Relaxed surfaces of PdScO2 (R-3m)

Miller indices refer to the conventional cell with roughly a = 3.1 Å, c = 18.3 Å. A slab's termination, or an adsorbate's site, needn't be the most stable one. Unless it was free, the lattice is the bulk crystal's, which may come from another functional.

A (01-12) slab (12 O, 6 Pd and 6 Sc atoms), relaxed in PBEsol:
24
Lattice="3.1301 0 0 0 6.3009 0 0 0 29.0235" pbc="T T F"
O 0 2.897 7.546
Sc 1.565 1.838 8.135
Pd 0 4.703 8.361
O 0 0.407 8.529
O 1.565 2.025 10.123
Sc 0 0.68 10.573
Pd 1.565 3.924 10.715
O 1.565 5.825 11.248
O 0 1.333 12.581
Pd 0 3.243 13.124
Sc 1.565 0.156 13.25
O 0 5.141 13.736
O 1.565 0.463 15.288
Sc 0 5.449 15.774
Pd 1.565 2.361 15.9
O 1.565 4.271 16.442
O 0 6.08 17.775
Pd 0 1.68 18.309
Sc 1.565 4.925 18.451
O 0 3.579 18.9
O 1.565 5.198 20.494
Pd 1.565 0.902 20.663
Sc 0 3.767 20.888
O 1.565 2.707 21.478
